Relaxed structures: Pm-3m PbTiO3(100) on P4/nmm LaCuOSe(101)

5 cells of PbTiO3(100) on 2 of LaCuOSe(101), with [010] along [010]; the film is strained by +2.9% and −1.9% in the plane and −0.1% along its normal. The learned potential PET-MAD placed the film on the substrate, for up to three pairs of terminations. DFT then relaxed up to 6 Å on each side of the interface, with the rest of the substrate held and the rest of the film rigid, and the same atoms of each slab alone.

The interface (20 Cu, 20 La, 95 O, 25 Pb, 20 Se and 25 Ti atoms), relaxed in r2SCAN+rVV10:
205
Lattice="4.0426 0 0 0 19.2742 0 0 0 50.4" pbc="T T F"
La 0.003 8.889 6.86
La 0.003 18.526 6.86
O 2.025 7.917 7.113
O 2.025 17.554 7.113
Se 2.027 1.628 7.601
Se 2.027 11.265 7.601
Cu 0.007 2.868 7.792
Cu 0.007 12.505 7.792
Se 0.003 5.173 8.353
Se 0.003 14.81 8.353
O 0.003 8.547 9.033
O 0.003 18.184 9.033
Cu 2.025 3.904 9.096
Cu 2.025 13.541 9.096
La 2.022 7.362 9.49
La 2.022 17 9.49
La 0 0.87 10.392
La 0 10.507 10.392
Cu 0.009 4.587 10.775
O 2.023 9.367 10.845
Cu 0.009 14.224 10.775
O 2.023 19.005 10.845
Se 2.027 3.224 11.474
Se 2.027 12.861 11.474
Se 0 6.732 12.07
Se 0 16.369 12.07
O 0 0.579 12.687
Cu 2.021 5.398 12.687
O 0 10.216 12.687
Cu 2.021 15.035 12.687
La 2.021 9.095 13.205
La 2.021 18.732 13.205
La 0 2.549 14.003
La 0 12.186 14.003
O 2.021 1.427 14.522
Cu 0 6.246 14.522
O 2.021 11.064 14.522
Cu 0 15.883 14.522
Se 2.021 4.911 15.138
Se 2.021 14.548 15.138
Se 0 8.428 15.74
Se 0 18.065 15.74
O 0 2.275 16.357
Cu 2.021 7.093 16.357
O 0 11.912 16.357
Cu 2.021 16.731 16.357
La 2.021 1.153 16.875
La 2.021 10.79 16.875
La 0 4.244 17.673
La 0 13.882 17.673
O 2.021 3.123 18.191
Cu 0 7.941 18.191
O 2.021 12.76 18.191
Cu 0 17.578 18.191
Se 2.021 6.607 18.808
Se 2.021 16.244 18.808
Se 4.042 0.521 19.235
Se 4.038 10.126 19.448
Cu 2.021 18.444 19.925
O 0.001 13.656 20.029
O 0.001 3.951 20.097
Cu 2.012 8.705 20.162
La 2.024 2.744 20.48
La 2.022 12.529 20.552
La 4.042 15.67 21.298
Cu 4.035 18.889 21.5
La 0.002 5.732 21.662
Cu 4.033 9.321 21.771
O 2.025 14.522 21.896
O 2.024 4.59 22.033
Se 2.009 17.801 22.306
Se 2.012 8.22 22.638
Se 0.012 1.63 22.866
Cu 2.022 10.562 23.127
Se 4.04 11.956 23.204
Cu 2.18 0.282 23.825
O 0.001 15.894 23.908
La 2.039 3.466 24.147
O 0.003 4.91 24.081
La 2.029 14.422 24.202
Ti 0.091 16.522 25.647
O 1.958 1.076 25.653
O 3.961 2.945 25.845
O 1.947 16.313 25.835
O 3.945 18.364 25.765
Ti 0.08 5.114 25.922
O 1.944 12.562 25.915
O 3.949 14.349 25.864
Ti 0.126 1.057 25.951
O 3.929 6.897 26.024
O 3.906 10.603 26.041
O 1.961 4.91 26.059
Ti 0.18 8.779 26.13
O 1.945 8.751 26.107
Ti 0.135 12.463 26.076
O 3.979 0.982 27.796
O 3.926 16.43 27.838
Pb 2.328 18.267 27.761
Pb 2.3 3.061 27.924
O 3.934 4.862 27.94
Pb 2.235 6.833 27.902
Pb 2.248 10.642 27.92
O 3.957 12.54 27.934
Pb 2.321 14.6 27.866
O 3.966 8.732 27.977
O 3.941 2.92 29.841
Ti 0.135 16.447 29.835
O 1.956 16.446 29.841
O 3.926 18.364 29.83
Ti 0.145 1.004 29.878
O 1.952 1.005 29.868
O 1.966 4.839 29.895
Ti 0.13 4.883 29.879
O 3.964 6.795 29.898
Ti 0.141 8.737 29.938
O 1.975 8.726 29.927
O 3.959 10.654 29.909
Ti 0.146 12.593 29.91
O 1.965 12.587 29.924
O 3.944 14.517 29.856
O 0.032 1.015 31.835
Pb 2.053 2.942 31.835
O 0.032 4.87 31.835
Pb 2.053 6.797 31.835
O 0.032 8.725 31.835
Pb 2.053 10.652 31.835
O 0.032 12.58 31.835
Pb 2.053 14.507 31.835
O 0.032 16.434 31.835
Pb 2.053 18.362 31.835
Ti 0.032 1.015 33.798
O 2.053 1.015 33.798
O 0.032 2.942 33.798
Ti 0.032 4.87 33.798
O 2.053 4.87 33.798
O 0.032 6.797 33.798
Ti 0.032 8.725 33.798
O 2.053 8.725 33.798
O 0.032 10.652 33.798
Ti 0.032 12.58 33.798
O 2.053 12.58 33.798
O 0.032 14.507 33.798
Ti 0.032 16.434 33.798
O 2.053 16.434 33.798
O 0.032 18.362 33.798
O 0.032 1.015 35.761
Pb 2.053 2.942 35.761
O 0.032 4.87 35.761
Pb 2.053 6.797 35.761
O 0.032 8.725 35.761
Pb 2.053 10.652 35.761
O 0.032 12.58 35.761
Pb 2.053 14.507 35.761
O 0.032 16.434 35.761
Pb 2.053 18.362 35.761
Ti 0.032 1.015 37.724
O 2.053 1.015 37.724
O 0.032 2.942 37.724
Ti 0.032 4.87 37.724
O 2.053 4.87 37.724
O 0.032 6.797 37.724
Ti 0.032 8.725 37.724
O 2.053 8.725 37.724
O 0.032 10.652 37.724
Ti 0.032 12.58 37.724
O 2.053 12.58 37.724
O 0.032 14.507 37.724
Ti 0.032 16.434 37.724
O 2.053 16.434 37.724
O 0.032 18.362 37.724
Pb 2.284 2.943 39.649
Pb 2.284 6.798 39.649
Pb 2.284 10.653 39.649
Pb 2.284 14.508 39.649
Pb 2.284 18.363 39.649
O 3.964 1.015 39.683
O 3.964 4.87 39.683
O 3.964 8.725 39.683
O 3.964 12.58 39.683
O 3.964 16.435 39.683
Ti 0.181 1.019 41.696
O 1.969 1.014 41.668
O 3.895 2.941 41.675
Ti 0.181 4.873 41.696
O 1.969 4.869 41.668
O 3.895 6.796 41.675
Ti 0.181 8.728 41.696
O 1.969 8.723 41.668
O 3.895 10.65 41.675
Ti 0.181 12.583 41.696
O 1.969 12.578 41.668
O 3.895 14.505 41.675
Ti 0.181 16.438 41.696
O 1.969 16.433 41.668
O 3.895 18.36 41.675
O 3.908 1.013 43.569
Pb 2.512 2.942 43.563
O 3.908 4.868 43.569
Pb 2.512 6.797 43.563
O 3.908 8.723 43.569
Pb 2.512 10.652 43.563
O 3.908 12.577 43.569
Pb 2.512 14.507 43.563
O 3.908 16.432 43.569
Pb 2.512 18.362 43.563

The strained slab of Pm-3m PbTiO3(100) alone (75 O, 25 Pb and 25 Ti atoms), relaxed in r2SCAN+rVV10:
125
Lattice="4.0426 0 0 0 19.2742 0 0 0 30.72" pbc="T T F"
O 0.161 2.943 6.522
O 0.161 6.798 6.522
O 0.161 10.653 6.522
O 0.161 14.508 6.522
O 0.161 18.363 6.522
O 2.175 1.016 6.632
O 2.175 4.871 6.632
O 2.175 8.726 6.633
O 2.175 12.581 6.633
O 2.175 16.436 6.633
Ti 3.965 1.02 6.71
Ti 3.966 4.876 6.71
Ti 3.965 8.73 6.71
Ti 3.965 12.585 6.71
Ti 3.965 16.44 6.71
Pb 1.882 2.949 8.387
Pb 1.882 6.804 8.389
Pb 1.881 10.658 8.389
Pb 1.882 14.513 8.388
Pb 1.881 18.368 8.39
O 0.133 1.015 8.529
O 0.133 4.871 8.529
O 0.133 8.726 8.529
O 0.132 12.58 8.529
O 0.133 16.435 8.529
O 2.151 1.017 10.543
O 0.153 2.944 10.512
O 2.151 4.872 10.543
O 0.153 6.799 10.513
O 2.151 8.727 10.543
O 0.153 10.654 10.512
O 2.151 12.582 10.543
O 0.153 14.509 10.513
O 2.151 16.437 10.543
O 0.153 18.363 10.512
Ti 3.97 1.022 10.553
Ti 3.97 4.877 10.553
Ti 3.97 8.731 10.553
Ti 3.97 12.586 10.553
Ti 3.97 16.441 10.553
O 0.039 1.018 12.473
Pb 2.06 2.945 12.473
O 0.039 4.873 12.473
Pb 2.06 6.8 12.473
O 0.039 8.728 12.473
Pb 2.06 10.655 12.473
O 0.039 12.582 12.473
Pb 2.06 14.51 12.473
O 0.039 16.437 12.473
Pb 2.06 18.365 12.473
Ti 0.039 1.018 14.436
O 2.06 1.018 14.436
O 0.039 2.945 14.436
Ti 0.039 4.873 14.436
O 2.06 4.873 14.436
O 0.039 6.8 14.436
Ti 0.039 8.728 14.436
O 2.06 8.728 14.436
O 0.039 10.655 14.436
Ti 0.039 12.582 14.436
O 2.06 12.582 14.436
O 0.039 14.51 14.436
Ti 0.039 16.437 14.436
O 2.06 16.437 14.436
O 0.039 18.365 14.436
O 0.039 1.018 16.399
Pb 2.06 2.945 16.399
O 0.039 4.873 16.399
Pb 2.06 6.8 16.399
O 0.039 8.728 16.399
Pb 2.06 10.655 16.399
O 0.039 12.582 16.399
Pb 2.06 14.51 16.399
O 0.039 16.437 16.399
Pb 2.06 18.365 16.399
Ti 0.039 1.018 18.362
O 2.06 1.018 18.362
O 0.039 2.945 18.362
Ti 0.039 4.873 18.362
O 2.06 4.873 18.362
O 0.039 6.8 18.362
Ti 0.039 8.728 18.362
O 2.06 8.728 18.362
O 0.039 10.655 18.362
Ti 0.039 12.582 18.362
O 2.06 12.582 18.362
O 0.039 14.51 18.362
Ti 0.039 16.437 18.362
O 2.06 16.437 18.362
O 0.039 18.365 18.362
O 3.971 1.018 20.321
Pb 2.292 2.946 20.286
O 3.971 4.873 20.321
Pb 2.292 6.801 20.286
O 3.971 8.728 20.321
Pb 2.292 10.656 20.286
O 3.971 12.582 20.321
Pb 2.292 14.511 20.286
O 3.971 16.437 20.321
Pb 2.292 18.366 20.286
Ti 0.189 1.022 22.334
O 1.976 1.016 22.306
O 3.902 2.944 22.313
Ti 0.189 4.876 22.334
O 1.976 4.871 22.306
O 3.902 6.798 22.313
Ti 0.189 8.731 22.334
O 1.976 8.726 22.306
O 3.902 10.653 22.313
Ti 0.189 12.586 22.334
O 1.976 12.581 22.306
O 3.902 14.508 22.313
Ti 0.189 16.441 22.334
O 1.976 16.436 22.306
O 3.902 18.363 22.313
O 3.915 1.016 24.207
Pb 2.519 2.945 24.201
O 3.915 4.87 24.207
Pb 2.519 6.8 24.201
O 3.915 8.725 24.207
Pb 2.519 10.655 24.201
O 3.915 12.58 24.207
Pb 2.519 14.51 24.201
O 3.915 16.435 24.207
Pb 2.519 18.365 24.201

The interface (20 Cu, 20 La, 95 O, 25 Pb, 20 Se and 25 Ti atoms), relaxed in r2SCAN+rVV10:
205
Lattice="4.0426 0 0 0 19.2742 0 0 0 50.4" pbc="T T F"
Se 0.004 3.301 6.555
Se 0.004 12.938 6.555
O 4.041 6.851 7.173
O 4.041 16.488 7.173
Cu 2.025 2.529 7.501
Cu 2.025 12.166 7.501
La 2.013 5.767 7.598
La 2.013 15.404 7.598
La 4.04 8.778 8.47
La 4.04 18.415 8.47
O 2.02 7.721 8.937
O 2.02 17.358 8.937
Cu 0.005 2.937 9.041
Cu 0.005 12.574 9.041
Se 2.027 1.472 9.663
Se 2.027 11.109 9.663
Se 0 5.095 10.197
Se 0 14.732 10.197
Cu 2.02 3.709 10.79
O 0 8.502 10.79
Cu 2.02 13.347 10.79
O 0 18.139 10.79
La 2.021 7.404 11.338
La 2.021 17.041 11.338
La 0 0.853 12.12
La 0 10.49 12.12
Cu 0 4.55 12.638
O 2.021 9.368 12.638
Cu 0 14.187 12.638
O 2.021 19.006 12.638
Se 2.021 3.215 13.255
Se 2.021 12.852 13.255
Se 0 6.732 13.856
Se 0 16.369 13.856
O 0 0.579 14.473
Cu 2.021 5.398 14.473
O 0 10.216 14.473
Cu 2.021 15.035 14.473
La 2.021 9.095 14.991
La 2.021 18.732 14.991
La 0 2.549 15.79
La 0 12.186 15.79
O 2.021 1.427 16.308
Cu 0 6.246 16.308
O 2.021 11.064 16.308
Cu 0 15.883 16.308
Se 2.021 4.911 16.925
Se 2.021 14.548 16.925
Se 0 8.428 17.526
Se 0 18.065 17.526
O 0 2.275 18.143
Cu 2.021 7.093 18.143
O 0 11.912 18.143
Cu 2.021 16.731 18.143
La 2.021 1.153 18.661
La 2.021 10.79 18.661
La 4.041 4.208 19.618
La 0.001 13.767 19.669
Cu 0.005 17.247 19.847
Cu 0.002 7.808 19.993
O 2.019 3.079 20.063
O 2.023 12.661 20.233
Se 2.021 6.475 20.431
Se 2.021 15.982 20.65
Se 4.037 0.367 20.815
Cu 2.038 18.245 21.258
Cu 2.032 8.66 21.515
Se 0.009 10.054 21.525
O 4.037 3.552 22.243
La 2.021 2.334 22.284
O 0.001 13.585 22.26
La 2.027 12.5 22.675
Cu 0.017 7.914 22.855
Cu 0.098 18.75 22.92
Se 2.041 6.954 23.71
La 4.031 15.57 23.77
Se 2.117 18.229 23.812
O 2.021 14.506 24.074
O 2.024 3.13 24.4
La 4.016 4.638 24.467
O 2.059 12.3 25.595
O 0.063 14.354 25.938
Ti 1.899 14.113 26.049
O 2.103 4.859 26.198
O 2.091 16.223 26.207
Ti 1.895 2.667 26.256
O 0.05 2.912 26.266
O 0.062 6.649 26.26
Ti 1.868 6.739 26.326
O 0.055 10.538 26.331
O 2.052 0.854 26.36
O 2.091 8.677 26.384
Ti 1.838 10.527 26.393
O 0.056 18.116 26.361
Ti 1.835 18.094 26.372
O 2.089 14.147 28
Pb 3.769 16.133 27.978
Pb 3.782 0.809 28.144
Pb 3.831 8.569 28.094
O 2.12 2.879 28.211
Pb 3.767 4.686 28.21
O 2.132 6.704 28.245
O 2.071 10.726 28.21
O 2.146 18.155 28.24
Pb 3.872 12.418 28.311
O 2.113 0.857 30.141
O 0.073 14.313 30.139
O 2.125 16.235 30.132
O 0.064 2.801 30.195
Ti 1.887 2.782 30.169
O 2.115 4.739 30.192
Ti 1.889 6.646 30.184
O 0.066 6.684 30.224
O 2.11 8.63 30.158
Ti 1.902 10.494 30.223
O 0.061 10.569 30.182
O 2.151 12.452 30.216
Ti 1.903 14.356 30.192
O 0.074 18.19 30.214
Ti 1.887 18.188 30.181
Pb 4.021 0.871 32.13
O 2 2.798 32.13
Pb 4.021 4.726 32.13
O 2 6.653 32.13
Pb 4.021 8.58 32.13
O 2 10.508 32.13
Pb 4.021 12.435 32.13
O 2 14.363 32.13
Pb 4.021 16.29 32.13
O 2 18.218 32.13
O 2 0.871 34.093
Ti 2 2.798 34.093
O 4.021 2.798 34.093
O 2 4.726 34.093
Ti 2 6.653 34.093
O 4.021 6.653 34.093
O 2 8.58 34.093
Ti 2 10.508 34.093
O 4.021 10.508 34.093
O 2 12.435 34.093
Ti 2 14.363 34.093
O 4.021 14.363 34.093
O 2 16.29 34.093
Ti 2 18.218 34.093
O 4.021 18.218 34.093
Pb 4.021 0.871 36.056
O 2 2.798 36.056
Pb 4.021 4.726 36.056
O 2 6.653 36.056
Pb 4.021 8.58 36.056
O 2 10.508 36.056
Pb 4.021 12.435 36.056
O 2 14.363 36.056
Pb 4.021 16.29 36.056
O 2 18.218 36.056
O 2 0.871 38.019
Ti 2 2.798 38.019
O 4.021 2.798 38.019
O 2 4.726 38.019
Ti 2 6.653 38.019
O 4.021 6.653 38.019
O 2 8.58 38.019
Ti 2 10.508 38.019
O 4.021 10.508 38.019
O 2 12.435 38.019
Ti 2 14.363 38.019
O 4.021 14.363 38.019
O 2 16.29 38.019
Ti 2 18.218 38.019
O 4.021 18.218 38.019
Pb 0.21 0.872 39.943
Pb 0.21 4.726 39.943
Pb 0.21 8.581 39.943
Pb 0.21 12.436 39.943
Pb 0.21 16.291 39.943
O 1.889 2.798 39.978
O 1.889 6.653 39.978
O 1.889 10.508 39.978
O 1.889 14.363 39.978
O 1.889 18.218 39.978
O 1.821 0.869 41.97
Ti 2.149 2.802 41.991
O 3.937 2.797 41.963
O 1.821 4.724 41.97
Ti 2.149 6.657 41.991
O 3.937 6.652 41.963
O 1.821 8.579 41.97
Ti 2.149 10.511 41.991
O 3.937 10.507 41.963
O 1.821 12.434 41.97
Ti 2.149 14.366 41.991
O 3.937 14.361 41.963
O 1.821 16.288 41.97
Ti 2.149 18.221 41.991
O 3.937 18.216 41.963
Pb 0.437 0.871 43.858
O 1.833 2.796 43.864
Pb 0.437 4.726 43.858
O 1.833 6.651 43.864
Pb 0.437 8.58 43.858
O 1.833 10.506 43.864
Pb 0.437 12.435 43.858
O 1.833 14.361 43.864
Pb 0.437 16.29 43.858
O 1.833 18.215 43.864

The interface (20 Cu, 20 La, 95 O, 25 Pb, 20 Se and 25 Ti atoms), relaxed in r2SCAN+rVV10:
205
Lattice="4.0426 0 0 0 19.2742 0 0 0 50.4" pbc="T T F"
La 0.003 8.889 6.608
La 0.003 18.526 6.608
O 2.025 7.917 6.862
O 2.025 17.554 6.862
Se 2.027 1.628 7.349
Se 2.027 11.265 7.349
Cu 0.007 2.868 7.54
Cu 0.007 12.505 7.54
Se 0.003 5.173 8.101
Se 0.003 14.81 8.101
Cu 2.025 3.904 8.844
O 0.003 8.547 8.781
Cu 2.025 13.541 8.844
O 0.003 18.184 8.781
La 2.022 7.362 9.239
La 2.022 17 9.239
La 0 0.87 10.14
La 0 10.507 10.14
Cu 0.009 4.587 10.523
Cu 0.009 14.224 10.523
O 2.023 9.367 10.593
O 2.023 19.005 10.593
Se 2.027 3.224 11.222
Se 2.027 12.861 11.222
Se 0 6.732 11.818
Se 0 16.369 11.818
O 0 0.579 12.435
Cu 2.021 5.398 12.435
O 0 10.216 12.435
Cu 2.021 15.035 12.435
La 2.021 9.095 12.953
La 2.021 18.732 12.953
La 0 2.549 13.752
La 0 12.186 13.752
O 2.021 1.427 14.27
Cu 0 6.246 14.27
O 2.021 11.064 14.27
Cu 0 15.883 14.27
Se 2.021 4.911 14.887
Se 2.021 14.548 14.887
Se 0 8.428 15.488
Se 0 18.065 15.488
O 0 2.275 16.105
Cu 2.021 7.093 16.105
O 0 11.912 16.105
Cu 2.021 16.731 16.105
La 2.021 1.153 16.623
La 2.021 10.79 16.623
La 0 4.244 17.421
La 0 13.882 17.421
O 2.021 3.123 17.94
Cu 0 7.941 17.94
O 2.021 12.76 17.94
Cu 0 17.578 17.94
Se 2.021 6.607 18.556
Se 2.021 16.244 18.556
Se 4.038 0.442 19.162
Se 4.035 10.096 19.169
O 0.009 3.953 19.766
O 4.034 13.616 19.78
Cu 2.007 8.733 19.93
Cu 2.017 18.373 19.914
La 2.029 2.819 20.238
La 2.012 12.479 20.26
La 4.024 15.591 21.146
La 0.019 5.912 21.184
Cu 4.028 9.381 21.528
Cu 0.001 18.999 21.532
O 2.04 4.77 21.56
O 2.003 14.447 21.612
Se 2.018 8.177 22.399
Se 2.008 17.744 22.357
Cu 2.044 0.75 22.858
Se 0.024 1.998 22.854
Cu 1.996 10.464 22.884
Se 4.018 11.729 22.896
O 0.045 5.355 23.529
O 4.012 15.196 23.626
La 2.051 4.296 23.836
La 1.998 14.091 23.878
Pb 0.561 9.294 25.605
Pb 0.139 16.813 25.627
O 1.772 15.253 25.996
Pb 0.064 1.445 26.115
O 1.573 3.55 26.072
O 1.66 7.337 26.118
O 1.675 11.264 26.1
O 1.619 18.971 26.071
Pb 4.004 5.697 26.319
Pb 3.978 12.87 26.394
O 1.65 13.174 27.92
O 3.734 15.056 27.942
Ti 1.885 18.891 27.903
O 1.602 1.608 28.015
Ti 1.867 3.506 27.967
O 3.673 3.563 28.044
O 1.611 5.485 28.048
O 1.6 9.325 27.966
O 3.728 11.309 28.026
Ti 1.928 15.141 27.962
O 3.701 18.98 28.027
Ti 1.901 7.418 28.054
O 3.709 7.387 28.069
Ti 1.891 11.165 28.067
O 1.633 17.01 28.061
Pb 3.997 1.537 29.974
O 1.657 3.562 29.999
Pb 3.956 5.331 30.031
O 1.686 7.467 30.008
O 1.693 11.244 29.985
O 1.7 15.05 29.971
Pb 4.009 17.102 29.96
O 1.654 18.948 30.003
Pb 3.956 9.247 30.073
Pb 3.981 13.258 30.059
O 1.772 1.609 31.952
Ti 1.772 3.537 31.952
O 3.794 3.537 31.952
O 1.772 5.464 31.952
Ti 1.772 7.391 31.952
O 3.794 7.391 31.952
O 1.772 9.319 31.952
Ti 1.772 11.246 31.952
O 3.794 11.246 31.952
O 1.772 13.174 31.952
Ti 1.772 15.101 31.952
O 3.794 15.101 31.952
O 1.772 17.029 31.952
Ti 1.772 18.956 31.952
O 3.794 18.956 31.952
Pb 3.794 1.609 33.915
O 1.772 3.537 33.915
Pb 3.794 5.464 33.915
O 1.772 7.391 33.915
Pb 3.794 9.319 33.915
O 1.772 11.246 33.915
Pb 3.794 13.174 33.915
O 1.772 15.101 33.915
Pb 3.794 17.029 33.915
O 1.772 18.956 33.915
O 1.772 1.609 35.878
Ti 1.772 3.537 35.878
O 3.794 3.537 35.878
O 1.772 5.464 35.878
Ti 1.772 7.391 35.878
O 3.794 7.391 35.878
O 1.772 9.319 35.878
Ti 1.772 11.246 35.878
O 3.794 11.246 35.878
O 1.772 13.174 35.878
Ti 1.772 15.101 35.878
O 3.794 15.101 35.878
O 1.772 17.029 35.878
Ti 1.772 18.956 35.878
O 3.794 18.956 35.878
Pb 3.794 1.609 37.841
O 1.772 3.537 37.841
Pb 3.794 5.464 37.841
O 1.772 7.391 37.841
Pb 3.794 9.319 37.841
O 1.772 11.246 37.841
Pb 3.794 13.174 37.841
O 1.772 15.101 37.841
Pb 3.794 17.029 37.841
O 1.772 18.956 37.841
O 1.892 1.608 39.794
Ti 1.663 3.542 39.76
O 3.887 3.534 39.767
O 1.892 5.463 39.794
Ti 1.663 7.397 39.76
O 3.887 7.389 39.767
O 1.892 9.318 39.794
O 3.887 11.244 39.767
Ti 1.663 11.252 39.76
O 1.892 13.173 39.794
Ti 1.663 15.107 39.76
O 3.887 15.099 39.767
O 1.892 17.027 39.794
Ti 1.663 18.962 39.76
O 3.887 18.954 39.767
O 1.868 3.535 41.78
O 1.868 7.39 41.78
O 1.868 11.245 41.78
O 1.868 15.1 41.78
O 1.868 18.954 41.78
Pb 3.599 1.614 41.913
Pb 3.599 5.469 41.913
Pb 3.599 9.324 41.913
Pb 3.599 13.178 41.913
Pb 3.599 17.033 41.913
Ti 1.65 3.54 43.603
Ti 1.65 7.395 43.603
Ti 1.65 11.25 43.603
Ti 1.65 15.104 43.603
Ti 1.65 18.959 43.603
O 3.905 3.533 43.692
O 3.905 7.388 43.692
O 3.905 11.243 43.692
O 3.905 15.098 43.692
O 3.905 18.953 43.692
O 1.889 1.606 43.8
O 1.889 5.46 43.8
O 1.889 9.315 43.8
O 1.889 13.17 43.8
O 1.889 17.025 43.8

The strained slab of Pm-3m PbTiO3(100) alone (75 O, 25 Pb and 25 Ti atoms), relaxed in r2SCAN+rVV10:
125
Lattice="4.0426 0 0 0 19.2742 0 0 0 30.72" pbc="T T F"
Pb 0.2 1.601 6.52
O 1.605 3.536 6.514
Pb 0.201 5.457 6.519
O 1.605 7.391 6.514
Pb 0.201 9.311 6.519
O 1.605 11.246 6.514
Pb 0.2 13.165 6.519
O 1.605 15.101 6.514
Pb 0.2 17.022 6.52
O 1.605 18.955 6.514
O 1.583 1.609 8.412
Ti 1.906 3.534 8.387
O 3.703 3.539 8.411
O 1.583 5.464 8.412
Ti 1.906 7.388 8.388
O 3.703 7.394 8.412
O 1.583 9.319 8.412
Ti 1.906 11.243 8.388
O 3.703 11.249 8.411
O 1.583 13.173 8.412
Ti 1.906 15.098 8.387
O 3.703 15.104 8.411
O 1.583 17.028 8.412
Ti 1.906 18.953 8.388
O 3.703 18.958 8.411
Pb 4.002 1.603 10.44
O 1.662 3.538 10.404
Pb 4.002 5.457 10.44
O 1.662 7.393 10.404
Pb 4.002 9.312 10.44
O 1.662 11.247 10.403
Pb 4.002 13.168 10.44
O 1.662 15.102 10.404
Pb 4.002 17.021 10.44
O 1.662 18.957 10.403
O 1.768 1.609 12.359
Ti 1.768 3.536 12.359
O 3.789 3.536 12.359
O 1.768 5.463 12.359
Ti 1.768 7.391 12.359
O 3.789 7.391 12.359
O 1.768 9.318 12.359
Ti 1.768 11.246 12.359
O 3.789 11.246 12.359
O 1.768 13.173 12.359
Ti 1.768 15.1 12.359
O 3.789 15.1 12.359
O 1.768 17.028 12.359
Ti 1.768 18.955 12.359
O 3.789 18.955 12.359
Pb 3.789 1.609 14.322
O 1.768 3.536 14.322
Pb 3.789 5.463 14.322
O 1.768 7.391 14.322
Pb 3.789 9.318 14.322
O 1.768 11.246 14.322
Pb 3.789 13.173 14.322
O 1.768 15.1 14.322
Pb 3.789 17.028 14.322
O 1.768 18.955 14.322
O 1.768 1.609 16.285
Ti 1.768 3.536 16.285
O 3.789 3.536 16.285
O 1.768 5.463 16.285
Ti 1.768 7.391 16.285
O 3.789 7.391 16.285
O 1.768 9.318 16.285
Ti 1.768 11.246 16.285
O 3.789 11.246 16.285
O 1.768 13.173 16.285
Ti 1.768 15.1 16.285
O 3.789 15.1 16.285
O 1.768 17.028 16.285
Ti 1.768 18.955 16.285
O 3.789 18.955 16.285
Pb 3.789 1.609 18.247
O 1.768 3.536 18.247
Pb 3.789 5.463 18.247
O 1.768 7.391 18.247
Pb 3.789 9.318 18.247
O 1.768 11.246 18.247
Pb 3.789 13.173 18.247
O 1.768 15.1 18.247
Pb 3.789 17.028 18.247
O 1.768 18.955 18.247
O 1.887 1.607 20.201
Ti 1.659 3.542 20.166
O 3.882 3.534 20.174
O 1.887 5.462 20.201
Ti 1.659 7.397 20.166
O 3.882 7.389 20.174
O 1.887 9.317 20.201
O 3.882 11.243 20.174
Ti 1.659 11.251 20.166
O 1.887 13.172 20.201
Ti 1.659 15.106 20.166
O 3.882 15.098 20.174
O 1.887 17.027 20.201
Ti 1.659 18.961 20.166
O 3.882 18.953 20.174
O 1.863 3.534 22.187
O 1.863 7.389 22.187
O 1.863 11.244 22.187
O 1.863 15.099 22.187
O 1.863 18.954 22.187
Pb 3.594 1.613 22.32
Pb 3.594 5.468 22.32
Pb 3.594 9.323 22.32
Pb 3.594 13.178 22.32
Pb 3.594 17.033 22.32
Ti 1.645 3.539 24.01
Ti 1.645 7.394 24.01
Ti 1.645 11.249 24.01
Ti 1.645 15.104 24.01
Ti 1.645 18.959 24.01
O 3.9 3.533 24.099
O 3.9 7.387 24.099
O 3.9 11.242 24.099
O 3.9 15.097 24.099
O 3.9 18.952 24.099
O 1.884 1.605 24.207
O 1.884 5.46 24.207
O 1.884 9.315 24.207
O 1.884 13.169 24.207
O 1.884 17.024 24.207
